Relaxed structures: P63/mmc TlInS2(0001) on Fd-3m Si(100)

6 cells of TlInS2(0001) on 5 of Si(100), with [2-1-10] along [011]; the film is strained by −0.1% and −3.8% in the plane and +1.5% along its normal. The learned potential PET-MAD placed the film on the substrate, for up to three pairs of terminations. DFT then relaxed up to 6 Å on each side of the interface, with the rest of the substrate held and the rest of the film rigid, and the same atoms of each slab alone.

The interface (10 H, 18 In, 36 S, 85 Si and 18 Tl atoms), relaxed in r2SCAN+rVV10:
167
Lattice="3.8403 0 0 0 19.2015 0 0 0 60.48" pbc="T T F"
H 1.923 1.659 6.9
H 1.923 5.5 6.9
H 1.923 9.34 6.9
H 1.923 13.18 6.9
H 1.923 17.021 6.9
H 1.915 3.691 8.05
H 1.915 7.531 8.05
H 1.915 11.371 8.05
H 1.915 15.211 8.05
H 1.915 19.052 8.05
Si 1.92 2.223 8.273
Si 1.92 6.063 8.273
Si 1.92 9.904 8.273
Si 1.92 13.744 8.273
Si 1.92 17.584 8.273
Si 3.839 1.895 9.565
Si 3.839 5.736 9.565
Si 3.839 9.576 9.565
Si 3.839 13.416 9.565
Si 3.839 17.257 9.565
Si 0 3.818 10.921
Si 0 7.658 10.921
Si 0 11.498 10.921
Si 0 15.339 10.921
Si 0 19.179 10.921
Si 1.92 0.002 12.277
Si 1.92 3.842 12.277
Si 1.92 7.683 12.277
Si 1.92 11.523 12.277
Si 1.92 15.363 12.277
Si 1.92 1.92 13.632
Si 1.92 5.76 13.632
Si 1.92 9.601 13.632
Si 1.92 13.441 13.632
Si 1.92 17.281 13.632
Si 0 1.92 14.989
Si 0 5.76 14.989
Si 0 9.601 14.989
Si 0 13.441 14.989
Si 0 17.281 14.989
Si 0 0 16.347
Si 0 3.84 16.347
Si 0 7.681 16.347
Si 0 11.521 16.347
Si 0 15.361 16.347
Si 1.92 0 17.705
Si 1.92 3.84 17.705
Si 1.92 7.681 17.705
Si 1.92 11.521 17.705
Si 1.92 15.361 17.705
Si 1.92 1.92 19.063
Si 1.92 5.76 19.063
Si 1.92 9.601 19.063
Si 1.92 13.441 19.063
Si 1.92 17.281 19.063
Si 0 1.92 20.42
Si 0 5.76 20.42
Si 0 9.601 20.42
Si 0 13.441 20.42
Si 0 17.281 20.42
Si 0 0 21.778
Si 0 3.84 21.778
Si 0 7.681 21.778
Si 0 11.521 21.778
Si 0 15.361 21.778
Si 1.92 0 23.136
Si 1.92 3.84 23.136
Si 1.92 7.681 23.136
Si 1.92 11.521 23.136
Si 1.92 15.361 23.136
Si 1.92 1.92 24.494
Si 1.92 5.76 24.494
Si 1.92 9.601 24.494
Si 1.92 13.441 24.494
Si 1.92 17.281 24.494
Si 0.001 5.732 25.848
Si 3.838 9.63 25.845
Si 0 17.279 25.843
Si 0.003 1.921 25.868
Si 3.837 13.442 25.868
Si 3.837 7.682 27.12
Si 0.006 15.367 27.212
Si 3.834 19.194 27.206
Si 0.028 3.84 27.269
Si 3.804 11.521 27.263
Si 1.917 7.681 28.452
Si 1.927 15.551 28.575
Si 1.914 19.011 28.567
Si 1.956 3.905 28.685
Si 1.877 11.455 28.675
Si 1.971 1.809 29.768
Si 1.907 13.545 29.763
Si 1.951 5.92 29.994
Si 1.898 9.446 29.993
Si 1.925 17.284 30.194
Tl 0.006 7.666 31.386
Tl 0.075 1.4 31.588
Tl 3.826 13.907 31.578
S 2.797 15.539 33.456
S 0.753 18.92 33.497
S 2.767 2.869 33.56
S 2.744 9.186 33.641
S 0.781 12.408 33.623
S 0.767 6.069 33.68
In 0.758 16.641 34.909
In 2.69 0.718 35.018
In 0.746 3.902 35.07
In 2.693 7.074 35.108
In 0.769 10.195 35.066
In 2.712 13.466 35.085
S 2.652 17.69 36.329
S 0.783 1.722 36.518
S 2.665 11.314 36.512
S 0.799 14.574 36.506
S 2.659 4.884 36.555
S 0.781 8.117 36.637
Tl 2.684 2.746 38.817
Tl 0.764 5.946 38.817
Tl 2.684 9.146 38.817
Tl 0.764 12.347 38.817
Tl 2.684 15.547 38.817
Tl 0.764 18.747 38.817
S 0.763 1.7 41.119
S 2.683 4.9 41.119
S 0.763 8.1 41.119
S 2.683 11.301 41.119
S 0.763 14.501 41.119
S 2.683 17.701 41.119
In 2.682 0.636 42.589
In 0.762 3.836 42.589
In 2.682 7.036 42.589
In 0.762 10.236 42.589
In 2.682 13.437 42.589
In 0.762 16.637 42.589
S 2.681 2.771 44.06
S 0.761 5.972 44.06
S 2.681 9.172 44.06
S 0.761 12.372 44.06
S 2.681 15.572 44.06
S 0.761 18.773 44.06
Tl 0.763 1.724 46.361
Tl 2.683 4.924 46.361
Tl 0.763 8.124 46.361
Tl 2.683 11.325 46.361
Tl 0.763 14.525 46.361
Tl 2.683 17.725 46.361
S 0.762 5.968 48.649
S 0.762 12.368 48.649
S 0.762 18.769 48.649
S 2.68 2.748 48.669
S 2.68 9.149 48.669
S 2.68 15.549 48.669
In 2.684 0.602 50.103
In 0.765 3.842 50.145
In 2.684 7.003 50.103
In 0.765 10.243 50.145
In 2.684 13.403 50.103
In 0.765 16.643 50.145
S 0.762 1.688 51.607
S 2.684 4.886 51.581
S 0.762 8.088 51.607
S 2.684 11.287 51.581
S 0.762 14.489 51.607
S 2.684 17.687 51.581
Tl 2.686 2.745 53.559
Tl 2.686 9.146 53.559
Tl 2.686 15.546 53.559

The strained slab of P63/mmc TlInS2(0001) alone (18 In, 36 S and 18 Tl atoms), relaxed in r2SCAN+rVV10:
72
Lattice="3.8403 0 0 0 19.2015 0 0 0 35.84" pbc="T T F"
Tl 0.76 1.744 6.978
Tl 0.76 8.146 6.98
Tl 0.76 14.546 6.976
S 2.68 2.818 8.883
S 0.76 6.011 8.918
S 2.681 9.221 8.884
S 0.76 12.413 8.916
S 2.68 15.62 8.882
S 0.76 18.811 8.917
In 2.68 0.658 10.351
In 0.76 3.893 10.403
In 2.68 7.06 10.351
In 0.76 10.296 10.403
In 2.68 13.46 10.352
In 0.76 16.694 10.403
S 0.76 1.744 11.835
S 0.761 8.146 11.835
S 0.76 14.545 11.836
S 2.681 4.928 11.853
S 2.681 11.328 11.855
S 2.681 17.728 11.854
Tl 2.682 2.77 14.146
Tl 0.762 5.971 14.146
Tl 2.682 9.171 14.146
Tl 0.762 12.371 14.146
Tl 2.682 15.571 14.146
Tl 0.762 18.772 14.146
S 0.762 1.724 16.448
S 2.682 4.925 16.448
S 0.762 8.125 16.448
S 2.682 11.325 16.448
S 0.762 14.525 16.448
S 2.682 17.726 16.448
In 2.681 0.66 17.918
In 0.761 3.86 17.918
In 2.681 7.061 17.918
In 0.761 10.261 17.918
In 2.681 13.461 17.918
In 0.761 16.661 17.918
S 2.679 2.796 19.389
S 0.759 5.996 19.389
S 2.679 9.196 19.389
S 0.759 12.396 19.389
S 2.679 15.597 19.389
S 0.759 18.797 19.389
Tl 0.761 1.748 21.69
Tl 2.682 4.949 21.69
Tl 0.761 8.149 21.69
Tl 2.682 11.349 21.69
Tl 0.761 14.549 21.69
Tl 2.682 17.75 21.69
S 2.679 2.772 23.998
S 0.76 5.992 23.978
S 2.679 9.173 23.998
S 0.76 12.393 23.978
S 2.679 15.573 23.998
S 0.76 18.793 23.978
In 2.682 0.626 25.432
In 2.682 7.027 25.432
In 2.682 13.428 25.432
In 0.763 3.867 25.474
In 0.763 10.267 25.474
In 0.763 16.668 25.474
S 0.76 1.712 26.935
S 2.683 4.911 26.91
S 0.76 8.113 26.935
S 2.683 11.311 26.91
S 0.76 14.513 26.935
S 2.683 17.712 26.91
Tl 2.685 2.77 28.888
Tl 2.685 9.17 28.888
Tl 2.685 15.571 28.888
